Relaxed point defects in TiCd30Se32 (P-43m)

Each is one defect in a periodic cell, named by the atoms that it adds and removes. Nearby atoms may have rearranged, and its site needn't be the most stable one. Unless it was free, the lattice is the bulk crystal's, which may come from another functional.

One interstitial Cu atom (Cd30CuSe32Ti, net moment 1 μB), relaxed in r2SCAN+rVV10 with the lattice free:
64
Lattice="12.1469 0.0001 0.0001 0.0001 12.1469 0.0001 12.1471 12.1471 12.1471" pbc="T T T"
Cd 9.088 3.035 0.002
Cd 3.037 9.086 0.002
Se 1.428 1.426 1.423
Se 10.7 10.698 1.421
Se 7.569 1.517 1.513
Se 4.534 4.533 1.512
Se 10.607 4.554 1.513
Se 1.518 7.567 1.513
Se 7.591 7.59 1.513
Se 4.556 10.605 1.513
Cd 12.118 3.036 3.032
Cd 12.154 9.086 3.032
Cd 3.037 12.116 3.032
Cd 9.088 12.152 3.032
Cd 6.105 3.088 3.085
Cd 9.036 6.017 3.085
Cd 3.089 6.104 3.085
Cd 6.019 9.034 3.085
Se 13.664 4.533 4.529
Se 10.608 7.589 4.529
Se 7.591 10.607 4.529
Se 4.534 13.663 4.529
Se 13.665 10.606 4.551
Se 10.607 13.663 4.551
Se 7.458 4.666 4.663
Se 4.667 7.456 4.663
Cd 15.236 9.034 6.014
Cd 9.036 15.235 6.014
Cu 6.062 6.061 6.058
Cd 12.137 6.062 6.058
Cd 9.035 9.034 6.101
Cd 6.063 12.135 6.058
Cd 12.136 12.135 6.057
Cd 15.236 15.235 6.101
Se 7.457 7.456 7.453
Se 16.814 16.813 7.453
Se 13.664 7.59 7.587
Se 10.607 10.606 7.564
Se 16.681 10.607 7.586
Se 7.592 13.663 7.587
Se 13.665 13.664 7.564
Se 10.608 16.68 7.586
Cd 18.253 9.034 9.031
Cd 18.166 15.235 9.031
Cd 15.236 18.164 9.031
Cd 9.036 18.251 9.031
Cd 12.118 9.087 9.083
Cd 9.088 12.116 9.083
Cd 15.184 12.153 9.083
Cd 12.154 15.182 9.083
Se 19.716 10.606 10.602
Se 16.703 13.663 10.602
Se 13.665 16.701 10.602
Se 19.738 16.68 10.604
Se 10.607 19.714 10.602
Se 16.681 19.736 10.604
Se 13.573 10.698 10.695
Se 10.7 13.571 10.695
Ti 12.136 12.135 12.131
Cd 18.209 12.135 12.132
Cd 15.184 15.183 12.113
Cd 12.136 18.208 12.132
Cd 18.21 18.209 12.132
Cd 21.235 21.234 12.113
